Relaxed structures: Ti8Co3Ag

In Ti8Co3Ag, one Ag atom in 4 was replaced by Cu or Cd. All runs used one cell of 48 atoms, in which the atoms and the lattice relaxed.

Ti8Co3Ag (P4/mmm), spin-polarized, relaxed in PBEsol:
{"group": "P4/mmm", "cell": {"a": 2.943, "c": 20.067}, "sites": [["Ag", "1b", 0, 0, 0.5], ["Co", "1a", 0, 0, 0], ["Co", "2h", 0.5, 0.5, 0.2366], ["Ti", "2g", 0, 0, 0.1627], ["Ti", "2g", 0, 0, 0.3101], ["Ti", "2h", 0.5, 0.5, 0.0736], ["Ti", "2h", 0.5, 0.5, 0.4012]]}

Cu substituting for Ag in Ti8Co3Ag (P4/mmm), 1 in 4, spin-polarized, relaxed in PBEsol:
{"group": "I4/mmm", "cell": {"a": 5.886, "c": 39.846}, "sites": [["Ag", "2b", 0, 0, 0.5], ["Ag", "4c", 0, 0.5, 0], ["Co", "4d", 0, 0.5, 0.25], ["Co", "4e", 0, 0, 0.25], ["Co", "16m", 0.2493, 0.2493, 0.3691], ["Cu", "2a", 0, 0, 0], ["Ti", "4e", 0, 0, 0.0942], ["Ti", "4e", 0, 0, 0.1681], ["Ti", "4e", 0, 0, 0.332], ["Ti", "4e", 0, 0, 0.4066], ["Ti", "8g", 0, 0.5, 0.0938], ["Ti", "8g", 0, 0.5, 0.168], ["Ti", "16m", 0.2464, 0.2464, 0.0479], ["Ti", "16m", 0.25, 0.25, 0.2871]]}

Cu substituting for Ag in Ti8Co3Ag (P4/mmm), 1 in 4, spin-polarized, relaxed in r2SCAN (doubtful):
{"group": "I4/mmm", "cell": {"a": 5.973, "c": 40.295}, "sites": [["Ag", "2b", 0, 0, 0.5], ["Ag", "4c", 0, 0.5, 0], ["Co", "4d", 0, 0.5, 0.25], ["Co", "4e", 0, 0, 0.25], ["Co", "16m", 0.2494, 0.2494, 0.3695], ["Cu", "2a", 0, 0, 0], ["Ti", "4e", 0, 0, 0.0937], ["Ti", "4e", 0, 0, 0.1675], ["Ti", "4e", 0, 0, 0.3326], ["Ti", "4e", 0, 0, 0.4071], ["Ti", "8g", 0, 0.5, 0.0933], ["Ti", "8g", 0, 0.5, 0.1675], ["Ti", "16m", 0.2463, 0.2463, 0.0476], ["Ti", "16m", 0.25, 0.25, 0.2871]]}

Cd substituting for Ag in Ti8Co3Ag (P4/mmm), 1 in 4, spin-polarized, relaxed in PBEsol:
{"group": "I4/mmm", "cell": {"a": 5.885, "c": 40.327}, "sites": [["Ag", "2b", 0, 0, 0.5], ["Ag", "4c", 0, 0.5, 0], ["Cd", "2a", 0, 0, 0], ["Co", "4d", 0, 0.5, 0.25], ["Co", "4e", 0, 0, 0.25], ["Co", "16m", 0.2496, 0.2496, 0.1322], ["Ti", "4e", 0, 0, 0.0954], ["Ti", "4e", 0, 0, 0.169], ["Ti", "4e", 0, 0, 0.3309], ["Ti", "4e", 0, 0, 0.4041], ["Ti", "8g", 0, 0.5, 0.0957], ["Ti", "8g", 0, 0.5, 0.169], ["Ti", "16m", 0.248, 0.248, 0.4497], ["Ti", "16m", 0.25, 0.25, 0.2134]]}

Cd substituting for Ag in Ti8Co3Ag (P4/mmm), 1 in 4, spin-polarized, relaxed in r2SCAN (doubtful):
{"group": "I4/mmm", "cell": {"a": 5.977, "c": 40.741}, "sites": [["Ag", "2b", 0, 0, 0.5], ["Ag", "4c", 0, 0.5, 0], ["Cd", "2a", 0, 0, 0], ["Co", "4d", 0, 0.5, 0.25], ["Co", "4e", 0, 0, 0.25], ["Co", "16m", 0.2496, 0.2496, 0.1318], ["Ti", "4e", 0, 0, 0.0948], ["Ti", "4e", 0, 0, 0.1684], ["Ti", "4e", 0, 0, 0.3315], ["Ti", "4e", 0, 0, 0.4046], ["Ti", "8g", 0, 0.5, 0.0951], ["Ti", "8g", 0, 0.5, 0.1685], ["Ti", "16m", 0.2481, 0.2481, 0.4501], ["Ti", "16m", 0.25, 0.25, 0.2866]]}
